Relaxed surfaces of Y6Al3O (Cmc21)

Miller indices refer to the conventional cell with roughly a = 11.8 Å, b = 13.9 Å, c = 6.2 Å. A slab's termination, or an adsorbate's site, needn't be the most stable one. Unless it was free, the lattice is the bulk crystal's, which may come from another functional.

A (010) slab with Y6O2 beyond the crystal's formula (Al12O6Y30, net moment 9.5 μB), relaxed in r2SCAN:
48
Lattice="6.2165 0 0 0 11.7951 0 0 0 30.8509" pbc="T T F"
Y 4.275 0 7.74
Y 1.223 1.864 8.08
Y 1.223 9.931 8.08
O 0.114 0 8.324
O 3.551 5.898 8.509
Y 4.388 4.016 9.14
Y 1.493 5.898 9.098
Y 4.388 7.779 9.14
Al 3.267 1.318 10.279
Al 3.267 10.477 10.279
Y 6.148 0 10.754
Y 1.133 3.273 11.264
Y 1.133 8.522 11.264
Al 5.696 5.898 11.65
Al 2.629 5.898 12.065
Y 4.258 3.229 12.562
Y 4.258 8.566 12.562
Y 3.131 0 13.202
Al 0.208 1.337 13.649
Al 0.208 10.458 13.649
Y 4.485 5.898 14.616
Y 1.281 4.016 14.799
Y 1.281 7.779 14.799
O 0.299 5.898 15.386
O 3.407 0 15.464
Y 4.389 1.881 16.051
Y 4.389 9.914 16.051
Y 1.377 0 16.235
Al 3.317 4.561 17.202
Al 3.317 7.234 17.202
Y 0.023 5.898 17.649
Y 1.15 2.668 18.289
Y 1.15 9.127 18.289
Al 5.737 0 18.785
Al 2.587 0 19.201
Y 4.241 2.624 19.587
Y 4.241 9.171 19.587
Y 3.04 5.898 20.097
Al 0.158 4.579 20.572
Al 0.158 7.216 20.572
Y 1.28 1.882 21.711
Y 1.28 9.913 21.711
Y 4.602 0 21.753
O 0.443 0 22.342
O 3.222 5.898 22.527
Y 4.331 4.033 22.77
Y 4.331 7.762 22.77
Y 1.167 5.898 23.111

A (010) slab with Y10O4 beyond the crystal's formula (Al24O12Y58, net moment 11 μB), relaxed in r2SCAN:
94
Lattice="11.7951 0 0 0 12.433 0 0 0 30.8509" pbc="T T F"
Y 0.027 1.919 7.686
Y 11.6 8.232 7.795
Y 9.946 5.007 8.07
Y 1.872 5.081 8.063
Y 1.997 11.141 8.053
O 0.001 6.172 8.301
O 0.386 12.425 8.385
O 5.87 2.703 8.513
O 5.931 8.901 8.516
Y 3.993 1.867 9.147
Y 5.883 4.763 9.101
Y 5.815 10.952 9.116
Y 7.719 1.874 9.195
Y 4.049 8.029 9.163
Y 7.783 8.021 9.184
Al 10.458 2.896 10.257
Al 1.286 3.052 10.252
Al 1.295 9.158 10.302
Al 10.447 9.091 10.379
Y 0.031 0.023 10.602
Y 0.015 6.253 10.758
Y 3.277 5.079 11.284
Y 8.531 5.062 11.286
Y 3.276 11.266 11.295
Y 8.524 11.274 11.257
Al 5.905 0.504 11.654
Al 5.904 6.732 11.661
Al 5.901 3.56 12.043
Al 5.905 9.789 12.068
Y 3.216 1.936 12.526
Y 8.571 1.938 12.552
Y 3.224 8.162 12.564
Y 8.554 8.176 12.611
Y 0.001 3.069 13.2
Y 0.002 9.287 13.222
Al 1.317 12.214 13.613
Al 10.457 12.201 13.589
Al 1.339 5.994 13.673
Al 10.464 6.001 13.662
Y 5.882 1.743 14.618
Y 5.881 7.933 14.623
Y 4.016 4.912 14.815
Y 7.778 4.926 14.817
Y 4.004 11.153 14.79
Y 7.777 11.165 14.77
O 5.892 5.9 15.396
O 5.892 12.136 15.362
O 11.787 2.795 15.466
O 11.793 9.024 15.479
Y 1.886 1.831 16.048
Y 9.894 1.825 16.03
Y 1.875 8.043 16.068
Y 9.923 8.02 16.064
Y 11.782 4.826 16.245
Y 11.774 11.065 16.216
Al 7.215 2.884 17.235
Al 4.567 9.117 17.196
Al 7.24 9.107 17.182
Al 4.56 2.872 17.254
Y 5.9 12.394 17.621
Y 5.898 6.181 17.659
Y 2.654 11.289 18.241
Y 2.676 5.045 18.298
Y 9.111 5.04 18.329
Y 9.125 11.278 18.283
Al 0.008 0.473 18.777
Al 0.005 6.665 18.809
Al 0.009 3.615 19.202
Al 0.007 9.838 19.184
Y 9.175 1.942 19.55
Y 2.627 1.952 19.584
Y 2.636 8.171 19.575
Y 9.174 8.189 19.571
Y 5.913 9.363 20.098
Y 5.93 3.133 20.242
Al 4.55 12.202 20.47
Al 7.194 12.266 20.545
Al 4.559 6.002 20.598
Al 7.181 6.164 20.603
Y 11.714 1.627 21.732
Y 1.82 4.982 21.657
Y 9.89 4.975 21.708
Y 1.888 11.131 21.666
Y 9.946 11.138 21.685
Y 11.781 7.872 21.752
O 11.767 5.812 22.343
O 0.034 12.009 22.331
O 6.285 3.1 22.461
O 5.899 9.281 22.552
Y 7.896 1.816 22.793
Y 4.049 8.114 22.785
Y 7.771 8.19 22.791
Y 5.704 11.342 23.054
Y 5.925 5.024 23.167

A (010) slab with Y10O4 beyond the crystal's formula (Al24O12Y58, net moment 12.6 μB), relaxed in r2SCAN:
94
Lattice="6.2165 0 0 0 23.5903 0 0 0 30.8509" pbc="T T F"
Y 4.245 11.748 7.727
Y 4.265 23.496 7.747
Y 1.258 21.501 8.024
Y 1.184 9.96 8.085
Y 1.212 13.668 8.095
O 0.082 11.833 8.348
O 6.195 23.125 8.34
O 3.475 6.009 8.488
O 3.551 17.671 8.546
Y 1.424 6.09 9.1
Y 4.359 7.912 9.059
Y 1.494 17.669 9.138
Y 4.398 15.801 9.188
Y 4.399 19.538 9.182
Y 4.315 4.232 9.323
Al 3.463 1.381 10.247
Al 3.234 10.52 10.314
Al 3.259 13.126 10.299
Al 3.181 22.295 10.29
Y 0.026 23.494 10.582
Y 6.125 11.825 10.768
Y 1.166 3.263 11.191
Y 1.136 8.579 11.31
Y 1.143 15.066 11.32
Y 1.17 20.265 11.314
Al 5.766 5.907 11.683
Al 5.686 17.671 11.686
Al 2.606 5.888 12.033
Al 2.676 17.67 12.099
Y 4.258 8.563 12.528
Y 4.286 20.372 12.547
Y 4.265 3.252 12.583
Y 4.263 15.008 12.608
Y 3.18 0.005 13.171
Y 3.112 11.792 13.231
Al 0.256 1.339 13.567
Al 0.249 22.266 13.593
Al 0.162 10.48 13.663
Al 0.212 13.146 13.699
Y 4.463 5.935 14.598
Y 1.253 4.04 14.746
Y 4.507 17.71 14.658
Y 1.263 7.803 14.793
Y 1.31 15.818 14.837
Y 1.299 19.585 14.83
O 0.279 5.919 15.362
O 0.328 17.697 15.417
O 3.437 23.586 15.434
O 3.388 11.773 15.489
Y 4.419 1.874 16.014
Y 4.408 21.698 16.021
Y 4.371 9.889 16.058
Y 4.361 13.653 16.105
Y 1.399 23.573 16.193
Y 1.355 11.758 16.252
Al 3.32 4.547 17.152
Al 3.271 7.213 17.188
Al 3.364 16.354 17.284
Al 3.357 19.017 17.257
Y 0.004 5.901 17.62
Y 0.072 17.688 17.68
Y 1.155 2.685 18.243
Y 1.15 9.13 18.322
Y 1.157 14.44 18.268
Y 1.178 20.911 18.304
Al 5.785 0.023 18.752
Al 5.714 11.805 18.818
Al 2.578 0.022 19.165
Al 2.657 11.786 19.168
Y 4.252 2.627 19.531
Y 4.245 9.113 19.541
Y 4.278 21.018 19.537
Y 4.275 14.429 19.66
Y 3.017 5.868 20.082
Y 3.134 17.789 20.269
Al 0.126 7.173 20.536
Al 0.151 4.567 20.552
Al 0.355 16.311 20.604
Al 0.073 18.988 20.561
Y 1.207 13.46 21.528
Y 4.602 0.024 21.713
Y 1.29 1.892 21.663
Y 1.29 21.745 21.668
Y 1.251 9.781 21.791
Y 4.532 11.603 21.751
O 0.443 0.021 22.305
O 0.367 11.684 22.362
O 3.19 5.86 22.503
O 3.087 18.158 22.511
Y 4.32 4.025 22.756
Y 4.292 7.733 22.766
Y 4.366 19.782 22.826
Y 1.137 5.945 23.123
Y 1.157 17.787 23.104

A (010) slab with Y6O2 beyond the crystal's formula (Al24O10Y54, net moment 12.6 μB), relaxed in r2SCAN:
88
Lattice="6.2165 0 0 0 23.5903 0 0 0 30.8509" pbc="T T F"
Y 4.238 23.529 7.724
Y 1.194 1.855 8.101
Y 1.18 21.736 8.094
O 0.071 0.014 8.355
O 3.497 5.863 8.513
O 3.483 17.78 8.493
Y 4.371 3.971 9.142
Y 1.446 5.764 9.128
Y 1.433 17.87 9.116
Y 4.368 19.684 9.077
Y 4.364 7.629 9.321
Y 4.34 16.019 9.323
Al 3.25 1.313 10.29
Al 3.313 10.52 10.288
Al 3.36 13.092 10.277
Al 3.23 22.298 10.32
Y 6.118 0.01 10.772
Y 6.181 11.769 10.758
Y 1.15 15.056 11.221
Y 1.141 3.251 11.317
Y 1.167 8.526 11.253
Y 1.126 20.359 11.319
Al 5.733 5.897 11.692
Al 5.729 17.701 11.674
Al 2.623 17.678 12.031
Al 2.648 5.91 12.053
Y 4.269 8.59 12.525
Y 4.253 15.001 12.524
Y 4.264 3.238 12.567
Y 4.246 20.361 12.554
Y 3.105 0.012 13.229
Y 3.139 11.793 13.206
Al 0.215 10.465 13.602
Al 0.218 13.124 13.591
Al 0.181 1.343 13.684
Al 0.171 22.267 13.68
Y 4.472 5.92 14.636
Y 4.456 17.678 14.595
Y 1.281 4.018 14.818
Y 1.281 7.79 14.794
Y 1.259 15.809 14.766
Y 1.248 19.574 14.795
O 0.298 5.91 15.389
O 0.271 17.681 15.363
O 3.379 0.011 15.488
O 3.407 11.783 15.462
Y 4.389 13.675 16.033
Y 4.367 1.884 16.085
Y 4.389 9.902 16.057
Y 4.356 21.709 16.056
Y 1.364 11.772 16.215
Y 1.348 0.015 16.255
Al 3.323 7.228 17.249
Al 3.289 16.35 17.167
Al 3.279 19.016 17.171
Al 3.327 4.569 17.26
Y 0.03 5.9 17.645
Y 6.213 17.681 17.622
Y 1.145 2.692 18.327
Y 1.161 9.103 18.326
Y 1.156 14.455 18.284
Y 1.138 20.922 18.296
Al 5.731 0.015 18.82
Al 5.756 11.783 18.798
Al 2.625 11.796 19.159
Al 2.62 23.582 19.177
Y 4.25 14.442 19.534
Y 4.234 20.924 19.532
Y 4.258 2.637 19.63
Y 4.275 9.167 19.597
Y 3.073 5.924 20.093
Y 3.01 17.682 20.079
Al 0.122 18.985 20.531
Al 0.251 4.6 20.573
Al 0.205 7.173 20.563
Al 0.142 16.38 20.561
Y 1.231 1.674 21.528
Y 1.256 10.064 21.53
Y 4.554 11.929 21.722
Y 1.263 13.722 21.709
Y 4.542 23.413 21.735
Y 1.26 21.599 21.773
O 0.389 11.83 22.337
O 0.375 23.503 22.358
O 3.179 17.679 22.496
Y 4.303 15.838 22.75
Y 4.288 19.547 22.757
Y 1.13 17.754 23.127

A (010) slab with AlY18O5 beyond the crystal's formula (Al22O12Y60, net moment 14.6 μB), relaxed in r2SCAN:
94
Lattice="6.2165 0 0 0 23.5903 0 0 0 30.8509" pbc="T T F"
Y 4.4 23.247 7.59
Y 4.297 11.766 7.735
Y 1.255 9.888 8.078
Y 1.232 13.627 8.052
Y 1.178 21.63 8.149
O 0.141 11.754 8.314
O 3.505 17.699 8.469
O 0.083 23.574 8.468
O 3.672 5.768 8.581
Y 1.749 1.434 8.696
Y 4.341 15.817 9.108
Y 1.445 17.71 9.055
Y 4.332 19.59 9.076
Y 1.606 5.751 9.173
Y 4.453 7.699 9.175
Y 4.545 3.946 9.27
Al 3.31 10.443 10.27
Al 3.281 13.096 10.264
Al 2.999 22.554 10.279
Y 6.18 11.764 10.739
Y 5.842 23.553 10.827
Y 1.104 15.081 11.216
Y 1.191 8.482 11.258
Y 1.08 20.304 11.282
Y 1.165 3.22 11.449
Al 5.619 17.698 11.607
Al 5.78 5.863 11.717
Al 2.618 17.704 12.009
Al 2.679 5.88 12.114
Y 4.203 20.485 12.4
Y 4.31 3.233 12.587
Y 4.314 8.541 12.572
Y 4.226 15.027 12.564
Y 3.008 0.031 13.248
Y 3.172 11.774 13.181
Al 0.249 10.449 13.64
Al 0.237 13.137 13.603
Al 0.116 1.285 13.748
Al 0.125 22.237 13.666
Y 4.413 17.805 14.549
Y 4.517 5.861 14.654
Y 1.298 3.987 14.841
Y 1.314 7.757 14.787
Y 1.197 15.853 14.751
Y 1.244 19.594 14.807
O 0.339 5.886 15.412
O 3.447 11.806 15.438
O 0.211 17.736 15.366
O 3.32 23.547 15.485
Y 4.406 13.706 16.009
Y 4.352 21.689 16.044
Y 4.306 1.84 16.1
Y 4.422 9.936 16.063
Y 1.409 11.832 16.196
Y 1.304 23.479 16.302
Al 3.225 16.408 17.103
Al 3.346 4.556 17.248
Al 3.357 7.243 17.211
Al 3.233 19.046 17.185
Y 6.116 17.662 17.603
Y 0.064 5.918 17.67
Y 1.118 2.666 18.287
Y 1.206 9.152 18.279
Y 1.202 14.46 18.264
Y 1.094 20.798 18.45
Al 5.788 11.813 18.737
Al 5.726 23.579 18.842
Al 2.672 11.83 19.134
Al 2.511 23.585 19.244
Y 4.273 14.473 19.401
Y 4.212 2.612 19.635
Y 4.299 9.211 19.593
Y 4.188 20.979 19.569
Y 2.734 17.73 20.023
Y 3.072 5.928 20.112
Al 0.173 4.596 20.587
Al 0.202 7.25 20.581
Al 6.107 18.729 20.572
Y 1.436 13.747 21.58
Y 1.233 1.876 21.742
Y 1.344 9.994 21.676
Y 4.715 11.941 21.678
Y 1.223 21.693 21.775
Y 4.553 23.573 21.796
Y 4.857 16.259 22.154
O 0.564 11.925 22.269
O 3.191 17.709 22.383
O 0.397 23.584 22.382
O 3.249 5.939 22.537
Y 4.286 19.653 22.702
Y 4.341 4.066 22.798
Y 4.363 7.805 22.773
Y 1.189 5.927 23.116
Y 1.291 18.036 23.261

A (010) slab with Y14O4 beyond the crystal's formula (Al24O12Y62, net moment 14.2 μB), relaxed in r2SCAN:
98
Lattice="6.2165 0 0 0 23.5903 0 0 0 33.7979" pbc="T T F"
Y 4.632 22.919 8.119
Y 4.248 5.793 9.149
Y 4.209 18.058 9.233
Y 1.177 3.904 9.522
Y 1.207 7.668 9.497
Y 1.176 16.093 9.547
Y 1.123 19.872 9.606
O 0.089 5.803 9.734
O 3.523 23.56 9.746
O 0.042 17.935 9.804
O 3.521 11.835 9.916
Y 1.376 23.538 10.427
Y 4.347 9.941 10.546
Y 1.458 11.834 10.495
Y 4.355 13.713 10.575
Y 4.355 1.869 10.676
Y 4.312 21.665 11.016
Al 3.196 4.581 11.725
Al 3.278 7.21 11.68
Al 3.296 16.407 11.718
Al 3.081 18.993 11.873
Y 6.131 5.841 12.172
Y 6.079 17.827 12.247
Y 1.111 9.161 12.636
Y 1.128 2.573 12.74
Y 1.1 14.492 12.67
Y 1.097 21.024 12.929
Al 5.692 11.817 13.054
Al 5.672 0.022 13.194
Al 2.708 0.006 13.494
Al 2.593 11.82 13.454
Y 4.264 2.692 14.03
Y 4.241 9.143 13.965
Y 4.236 14.479 13.99
Y 4.223 20.879 14.209
Y 3.119 5.905 14.633
Y 3.099 17.653 14.745
Al 0.205 4.56 15.1
Al 0.211 7.245 15.059
Al 0.161 16.37 15.118
Al 0.208 19.022 15.22
Y 4.46 11.841 16.026
Y 4.47 0.024 16.128
Y 1.248 9.966 16.165
Y 1.28 13.719 16.243
Y 1.268 1.867 16.267
Y 1.253 21.687 16.402
O 0.276 11.843 16.789
O 0.284 0.003 16.911
O 3.393 5.895 16.887
O 3.384 17.645 17.009
Y 4.362 7.801 17.396
Y 4.376 4.031 17.531
Y 4.388 15.769 17.554
Y 4.357 19.522 17.633
Y 1.362 5.874 17.67
Y 1.352 17.647 17.772
Al 3.316 10.466 18.578
Al 3.313 1.337 18.697
Al 3.269 13.117 18.68
Al 3.319 22.243 18.739
Y 6.208 11.835 19.052
Y 0.011 23.583 19.165
Y 1.115 8.608 19.589
Y 1.155 3.206 19.768
Y 1.127 15.009 19.808
Y 1.133 20.344 19.833
Al 5.816 5.891 20.304
Al 5.701 17.668 20.344
Al 2.564 5.876 20.604
Al 2.584 17.671 20.744
Y 4.205 8.463 20.869
Y 4.236 3.325 21.058
Y 4.209 14.996 21.128
Y 4.22 20.326 21.161
Y 3.022 0.057 21.626
Y 2.971 11.661 21.551
Al 6.19 10.495 21.925
Al 0.088 1.316 22.073
Al 0.187 13.08 22.08
Al 0.17 22.278 22.117
Y 1.203 7.822 22.782
Y 1.247 4.029 23.122
Y 1.246 15.775 23.223
Y 4.566 17.654 23.303
Y 1.239 19.547 23.252
Y 4.484 5.95 23.371
O 0.413 17.652 23.882
O 3.15 11.552 23.993
O 3.197 0.095 24.064
O 0.415 5.928 24.051
Y 4.231 9.616 24.192
Y 4.285 1.993 24.276
Y 4.284 13.395 24.25
Y 4.316 21.82 24.301
Y 1.14 0.105 24.649
Y 1.101 11.429 24.565
Y 1.524 6.569 25.679
